Relaxed structures from a DFT study of a free-standing (0001) film of 4 cation layers cut from layered hexagonal (P63/mmc) GaN; indexed on a 3.3 × 3.3 × 4.7 Å cell, bare

They can include metastable forms, forms that only their symmetry keeps from distorting, and reference structures, such as a clean host or a free molecule. Many lattices were held, and may come from another functional. Learned potentials proposed many of the starting structures, and made any amorphous part.

A film (4 Ga and 4 N atoms), relaxed in r2SCAN+rVV10:
8
Lattice="3.3141 0 0 1.657 2.8701 0 0 0 21" pbc="T T F"
N 3.308 1.91 7.003
Ga 1.651 0.953 7.056
N 1.65 0.953 9.325
Ga 3.307 1.91 9.305
Ga 1.651 0.955 11.696
N 3.308 1.911 11.675
Ga 3.307 1.912 13.945
N 1.651 0.955 13.997
